Relaxed structures from a DFT study of these cases:
- bis(tert-butylimido)bis(dimethylamido)molybdenum adsorbed on a full inhibitor layer of ethanol (bound by EtOH → C2H5O* + ½ H2; 5.9 per nm²) on bare Mo(110)
- the reaction [C2H5O]* + Mo(NtBu)2(NMe2)2 → NMe2* + [C2H5O]Mo(NtBu)2(NMe2) (Mo(NtBu)2(NMe2)2 = bis(tert-butylimido)bis(dimethylamido)molybdenum) at a full inhibitor layer of ethanol (bound by EtOH → C2H5O* + ½ H2; 5.9 per nm²) on bare Mo(110)
- the reaction Mo(NtBu)2(NMe2)2 → Mo(NtBu)2(NMe2)* + NMe2* (Mo(NtBu)2(NMe2)2 = bis(tert-butylimido)bis(dimethylamido)molybdenum) at a full inhibitor layer of ethanol (bound by EtOH → C2H5O* + ½ H2; 5.9 per nm²) on bare Mo(110)
- the reaction Mo(NtBu)2(NMe2)2 → Mo(NtBu)(NMe2)2* + NtBu* (Mo(NtBu)2(NMe2)2 = bis(tert-butylimido)bis(dimethylamido)molybdenum) at a full inhibitor layer of ethanol (bound by EtOH → C2H5O* + ½ H2; 5.9 per nm²) on bare Mo(110)
- bis(tert-butylimido)bis(dimethylamido)molybdenum adsorbed on a full inhibitor layer of ethanol (bound by EtOH → C2H5O* + ½ H2; 5.9 per nm²), less one molecule per cell, on bare Mo(110)
- the reaction Mo(NtBu)2(NMe2)2 → Mo(NtBu)2(NMe2)* + NMe2* (Mo(NtBu)2(NMe2)2 = bis(tert-butylimido)bis(dimethylamido)molybdenum) at a full inhibitor layer of ethanol (bound by EtOH → C2H5O* + ½ H2; 5.9 per nm²), less one molecule per cell, on bare Mo(110)
- the reaction [C2H5O]* + Mo(NtBu)2(NMe2)2 → NMe2* + [C2H5O]Mo(NtBu)2(NMe2) (Mo(NtBu)2(NMe2)2 = bis(tert-butylimido)bis(dimethylamido)molybdenum) at a full inhibitor layer of ethanol (bound by EtOH → C2H5O* + ½ H2; 5.9 per nm²), less one molecule per cell, on bare Mo(110)
- the reaction Mo(NtBu)2(NMe2)2 → Mo(NtBu)(NMe2)2* + NtBu* (Mo(NtBu)2(NMe2)2 = bis(tert-butylimido)bis(dimethylamido)molybdenum) at a full inhibitor layer of ethanol (bound by EtOH → C2H5O* + ½ H2; 5.9 per nm²), less one molecule per cell, on bare Mo(110)

They can include metastable forms and reference structures, such as a clean host or a free molecule. Learned potentials proposed many of the starting structures, and made any amorphous part.

A slab (C28H70Mo89N4O8), relaxed in r2SCAN+rVV10 with the first 44 atoms held:
199
Lattice="12.9631 0 0 -6.1003 11.8623 0 0 0 32.5" pbc="T T F"
Mo 6.482 0 6
Mo 9.15 0.539 6
Mo 11.819 1.078 6
Mo 1.525 1.618 6
Mo 4.194 2.157 6
Mo 6.863 2.696 6
Mo 9.532 3.235 6
Mo -0.762 3.774 6
Mo 1.906 4.314 6
Mo 4.575 4.853 6
Mo 7.244 5.392 6
Mo -3.05 5.931 6
Mo -0.381 6.47 6
Mo 2.288 7.01 6
Mo 4.957 7.549 6
Mo 7.625 8.088 6
Mo -2.669 8.627 6
Mo 0 9.166 6
Mo 2.669 9.706 6
Mo 5.338 10.245 6
Mo -4.957 10.784 6
Mo -2.288 11.323 6
Mo 0 0 8.223
Mo 2.669 0.539 8.223
Mo 5.338 1.078 8.223
Mo 8.007 1.618 8.223
Mo 10.676 2.157 8.223
Mo 0.381 2.696 8.223
Mo 3.05 3.235 8.223
Mo 5.719 3.774 8.223
Mo 8.388 4.314 8.223
Mo -1.906 4.853 8.223
Mo 0.763 5.392 8.223
Mo 3.431 5.931 8.223
Mo 6.1 6.47 8.223
Mo 8.769 7.01 8.223
Mo -1.525 7.549 8.223
Mo 1.144 8.088 8.223
Mo 3.813 8.627 8.223
Mo 6.482 9.166 8.223
Mo -3.813 9.706 8.223
Mo -1.144 10.245 8.223
Mo 1.525 10.784 8.223
Mo 4.194 11.323 8.223
Mo 9.151 0.539 10.444
Mo 4.182 2.172 10.431
Mo 6.864 2.711 10.443
Mo 9.527 3.217 10.42
Mo -2.661 8.622 10.404
Mo 2.682 9.721 10.446
Mo 6.485 0.004 10.457
Mo 11.813 1.072 10.454
Mo 1.518 1.596 10.47
Mo -0.761 3.77 10.478
Mo 1.886 4.301 10.47
Mo 4.585 4.889 10.45
Mo 7.261 5.402 10.458
Mo 9.908 5.927 10.459
Mo -0.387 6.456 10.478
Mo 2.288 7.01 10.476
Mo 4.945 7.55 10.465
Mo 7.632 8.086 10.469
Mo 0.001 9.169 10.464
Mo 5.327 10.229 10.501
Mo -4.952 10.772 10.452
Mo -2.281 11.317 10.462
Mo 2.637 0.646 12.592
Mo 5.388 1.124 12.601
Mo 8.065 1.722 12.576
Mo 10.645 2.033 12.598
Mo 3.095 3.319 12.588
Mo 5.686 3.67 12.55
Mo 8.398 4.32 12.65
Mo -1.922 4.703 12.566
Mo 3.396 5.873 12.619
Mo 8.86 7.031 12.6
Mo -1.564 7.526 12.615
Mo 1.163 8.127 12.576
Mo 6.534 9.13 12.57
Mo -3.774 9.768 12.607
Mo -1.256 10.234 12.612
Mo 1.472 10.834 12.602
Mo 0.781 5.46 12.727
Mo 6.136 6.527 12.669
Mo 4.162 11.271 12.693
Mo 6.835 11.852 12.674
Mo 0.326 2.604 12.75
Mo 3.676 8.654 12.761
O 2.149 2.201 14.123
O -0.363 4.221 14.097
O 7.845 5.88 14.107
O 4.532 6.879 14.112
O 0.015 7.153 14.106
O 7.664 10.298 14.085
O -0.227 11.437 14.078
N 3.792 10.018 14.466
H 1.708 10.35 14.724
H 5.698 9.274 14.881
H 0.329 8.781 15.299
C 2.648 10.37 15.29
C 5.725 0.155 15.388
H 4.775 0.706 15.381
C 2.556 2.569 15.448
H -1.582 3.263 15.426
C -1.029 4.207 15.373
H -1.767 5.019 15.354
H 5.109 5.428 15.43
C 0.13 7.714 15.426
C 4.892 9.809 15.387
H -3.06 10.853 15.448
H 6.532 0.889 15.505
H 3.654 2.583 15.467
C 8.176 5.984 15.498
C 4.712 6.45 15.466
H -3.308 9.118 15.485
C -5.121 10.233 15.51
H 2.219 3.594 15.616
H 9.222 6.305 15.566
H -1.989 7.776 15.611
H 2.671 5.891 15.711
H 8.625 3.9 15.75
H 5.282 10.755 15.784
H 2.77 11.352 15.755
H 7.556 6.774 15.936
H 5.463 7.101 15.928
H 0.997 7.263 15.91
H 7.281 9.378 15.898
C -3.676 10.064 15.882
H -5.549 11.142 15.94
H 6.952 4.313 16.125
H 2.502 9.635 16.1
C 7.984 4.662 16.205
C 3.425 6.48 16.244
C -1.13 7.535 16.241
H 4.569 9.198 16.241
H 0.931 1.477 16.345
H 2.492 0.649 16.426
H 0.584 5.191 16.423
H 3.056 7.501 16.358
H -1.108 10.24 16.355
C 2.006 1.62 16.487
C -0.378 11.029 16.532
C -0.108 4.359 16.562
H -1.249 6.525 16.621
H 0.459 3.454 16.749
H 0.601 10.589 16.717
H 8.462 1.611 16.802
H -3.563 10.065 16.972
H 10.934 1.404 17.074
H -1.123 8.215 17.095
H 3.574 6.049 17.238
H 8.242 4.762 17.264
H -0.668 11.563 17.442
H 2.175 2.022 17.49
H -0.705 4.563 17.455
H 10.35 2.992 17.596
C 8.9 1.416 17.789
C 10.327 1.924 17.821
H 6.198 8.605 17.896
O 8.812 0.023 18.017
H 1.084 7.51 18.23
H 7.007 10.897 18.341
H 8.291 1.943 18.537
H 4.626 8.108 18.552
H 10.768 1.774 18.81
C 5.527 8.681 18.763
N 5.199 10.066 19.032
H -0.249 9.516 19.064
C 6.388 10.867 19.25
H 2.265 6.738 19.298
C 1.305 7.256 19.268
Mo 3.415 10.787 19.409
H 12.225 0.029 19.511
H 0.531 6.577 19.635
H 6.046 8.226 19.619
N 2.351 9.401 19.564
C 1.357 8.525 20.129
C 0 9.237 20.089
H 7.004 10.452 20.061
H -0.786 8.586 20.48
H 0.037 10.147 20.692
N 3.54 11.786 20.842
H 9.409 2.539 21.132
H 7.85 1.788 21.508
H 2.708 7.685 21.597
C 1.727 8.162 21.569
H 11.561 1.437 21.889
C 8.866 1.951 21.873
H 0.992 7.473 21.993
C 9.568 0.606 22.103
H 1.762 9.059 22.186
C 10.997 0.841 22.609
H 5.41 11.751 22.745
H 8.818 2.519 22.805
H 1.667 11.462 22.758
C 2.683 11.634 23.118
H 3.167 10.667 23.266
H 10.982 1.371 23.564
H 8.731 0.286 24.08

A slab (C16H41Mo88NO7), relaxed in r2SCAN+rVV10 with the first 44 atoms held:
153
Lattice="12.9631 0 0 -6.1003 11.8623 0 0 0 32.5" pbc="T T F"
Mo 6.482 0 6
Mo 9.15 0.539 6
Mo 11.819 1.078 6
Mo 1.525 1.618 6
Mo 4.194 2.157 6
Mo 6.863 2.696 6
Mo 9.532 3.235 6
Mo -0.762 3.774 6
Mo 1.906 4.314 6
Mo 4.575 4.853 6
Mo 7.244 5.392 6
Mo -3.05 5.931 6
Mo -0.381 6.47 6
Mo 2.288 7.01 6
Mo 4.957 7.549 6
Mo 7.625 8.088 6
Mo -2.669 8.627 6
Mo 0 9.166 6
Mo 2.669 9.706 6
Mo 5.338 10.245 6
Mo -4.957 10.784 6
Mo -2.288 11.323 6
Mo 0 0 8.223
Mo 2.669 0.539 8.223
Mo 5.338 1.078 8.223
Mo 8.007 1.618 8.223
Mo 10.676 2.157 8.223
Mo 0.381 2.696 8.223
Mo 3.05 3.235 8.223
Mo 5.719 3.774 8.223
Mo 8.388 4.314 8.223
Mo -1.906 4.853 8.223
Mo 0.763 5.392 8.223
Mo 3.431 5.931 8.223
Mo 6.1 6.47 8.223
Mo 8.769 7.01 8.223
Mo -1.525 7.549 8.223
Mo 1.144 8.088 8.223
Mo 3.813 8.627 8.223
Mo 6.482 9.166 8.223
Mo -3.813 9.706 8.223
Mo -1.144 10.245 8.223
Mo 1.525 10.784 8.223
Mo 4.194 11.323 8.223
Mo 9.149 0.54 10.444
Mo 4.182 2.171 10.429
Mo 6.864 2.71 10.44
Mo 9.528 3.217 10.42
Mo 4.584 4.888 10.448
Mo -2.66 8.624 10.406
Mo 2.683 9.721 10.446
Mo 6.485 0.003 10.455
Mo 11.815 1.07 10.459
Mo 1.518 1.595 10.466
Mo -0.76 3.77 10.478
Mo 1.887 4.3 10.466
Mo 7.262 5.401 10.451
Mo 9.911 5.928 10.459
Mo -0.386 6.457 10.481
Mo 2.288 7.009 10.482
Mo 4.944 7.55 10.471
Mo 7.633 8.085 10.468
Mo 0.001 9.169 10.463
Mo 5.325 10.228 10.504
Mo -4.953 10.77 10.455
Mo -2.283 11.315 10.461
Mo 2.629 0.641 12.59
Mo 5.388 1.129 12.596
Mo 8.064 1.724 12.576
Mo 10.644 2.037 12.595
Mo 3.092 3.324 12.583
Mo 5.685 3.675 12.552
Mo 8.383 4.321 12.638
Mo -1.918 4.703 12.562
Mo 3.395 5.874 12.623
Mo 8.865 7.029 12.596
Mo -1.565 7.53 12.622
Mo 1.168 8.138 12.58
Mo 6.536 9.131 12.565
Mo -3.777 9.771 12.613
Mo -1.256 10.234 12.612
Mo 1.462 10.837 12.598
Mo 0.326 2.615 12.743
Mo 0.781 5.453 12.738
Mo 6.139 6.508 12.658
Mo 4.157 11.277 12.696
Mo 6.836 11.842 12.679
Mo 3.656 8.673 12.784
O 2.143 2.202 14.104
O -0.357 4.194 14.12
O 7.869 5.88 14.109
O 4.541 6.902 14.098
O 0.044 7.111 14.083
O 7.661 10.255 14.107
O -0.231 11.444 14.07
N 3.79 10.052 14.496
H 1.739 10.515 14.808
H 5.68 9.257 14.859
H 11.313 3.164 15.329
H -1.827 4.92 15.349
C 5.676 0.1 15.398
H 4.709 0.617 15.392
C 2.535 2.534 15.441
C -1.09 4.107 15.358
H 5.224 5.494 15.416
C 0.27 7.502 15.447
H 0.693 8.512 15.429
C 4.916 9.833 15.381
C 2.683 10.434 15.356
H 3.63 2.612 15.456
C 8.229 5.969 15.494
H 9.279 6.284 15.543
C 4.781 6.498 15.452
H -3.439 8.857 15.471
C -5.128 10.14 15.532
H -3.019 10.564 15.467
H 6.455 0.854 15.567
H 2.135 3.527 15.661
H 8.654 3.874 15.718
H -1.76 8.071 15.746
H 5.356 10.777 15.722
H 2.806 5.783 15.81
H 1.021 6.833 15.861
H 5.515 7.187 15.881
H 7.204 9.331 15.908
C -3.705 9.828 15.892
H 2.875 11.396 15.853
H 7.624 6.76 15.951
H -5.468 11.072 15.986
H 6.999 4.313 16.138
H 2.515 9.672 16.135
C 8.038 4.644 16.194
H -1.061 10.076 16.202
H 2.551 0.547 16.261
H 0.973 1.34 16.306
C 3.517 6.478 16.267
C -0.996 7.493 16.263
H 3.063 7.47 16.302
H 4.615 9.255 16.269
C 2.047 1.499 16.424
H -1.377 6.488 16.425
C -0.42 10.908 16.482
C -0.243 4.173 16.608
H 0.449 5.015 16.584
H 0.577 10.525 16.694
H 0.321 3.258 16.758
H -3.587 9.797 16.979
H 8.324 4.729 17.246
H -0.811 7.95 17.239
H 3.732 6.151 17.288
H 2.245 1.823 17.449
H -0.815 11.346 17.402
H -0.904 4.302 17.47
